Relaxed point defects in Ba4TiN4 (P-1)

Each is one defect in a periodic cell, named by the atoms that it adds and removes. Nearby atoms may have rearranged, and its site needn't be the most stable one. Unless it was free, the lattice is the bulk crystal's, which may come from another functional.

One N vacancy (Ba32N31Ti8), relaxed in r2SCAN:
71
Lattice="-10.7435 6.0765 -0.0352 7.6968 3.8629 -9.1282 -19.1672 3.5409 -9.2318" pbc="T T T"
N -13.668 8.655 -17.064
Ti -13.263 7.046 -16.009
N -18.918 12.225 -15.45
Ba -21.629 10.78 -15.263
Ba -14.92 10.787 -15.207
N -11.93 7.272 -14.587
Ba -11.749 9.962 -14.157
Ba -18.518 9.817 -14.138
Ba -16.217 7.228 -13.414
Ba -9.45 7.323 -13.412
N -22.729 9.904 -13.035
N -16.018 9.929 -12.965
N -9.286 10.002 -12.956
Ba -13.08 6.416 -12.393
Ba -6.303 6.421 -12.372
N -15.721 4.833 -12.131
N -9.051 4.903 -12.085
N -2.265 4.97 -12.067
Ti -21.458 10.191 -11.656
Ti -14.664 10.158 -11.558
Ti -7.948 10.214 -11.536
N -14.275 8.561 -10.5
N -7.51 8.602 -10.514
N -18.253 5.14 -10.365
N -11.561 5.209 -10.343
N -4.819 5.345 -10.319
N 1.913 5.373 -10.259
Ba -24.705 9.58 -10.336
Ba -17.812 9.721 -10.266
Ba -11.254 9.738 -10.316
Ba -4.54 9.807 -10.277
Ba -22.768 6.303 -9.734
Ba -16.023 6.443 -9.75
Ba -9.286 6.535 -9.732
Ba -2.566 6.618 -9.697
Ba -19.611 6.839 -8.679
Ba -12.932 6.941 -8.676
Ba -6.181 7.034 -8.631
Ba 0.525 7.072 -8.586
Ba -17.644 3.633 -8.122
N -24.087 8.068 -8.113
N -17.407 8.172 -8.094
N -10.678 8.193 -8.066
Ba -4.168 3.828 -8.04
Ba 2.455 3.843 -8.022
N -3.957 8.324 -8.019
Ba -10.982 3.843 -7.872
N -14.672 4.829 -7.872
N -7.976 4.937 -7.853
N -1.279 4.97 -7.842
Ti -14.241 3.216 -6.852
Ti -7.554 3.33 -6.831
Ti -0.825 3.367 -6.816
N -19.975 8.505 -6.366
N -13.214 8.533 -6.298
N -6.484 8.681 -6.242
Ba -15.926 7.046 -6.069
Ba -9.174 7.091 -6.033
N -12.871 3.45 -5.454
N -6.223 3.54 -5.397
N 0.518 3.586 -5.405
Ba -12.801 6.122 -5.007
Ba -6.039 6.251 -4.966
Ba -3.735 3.585 -4.252
Ba -10.429 3.51 -4.199
N -10.274 6.208 -3.807
Ba -7.271 2.646 -3.156
Ba -0.562 2.586 -3.242
N -3.269 1.203 -2.93
Ti -8.925 6.434 -2.382
N -8.484 4.832 -1.352
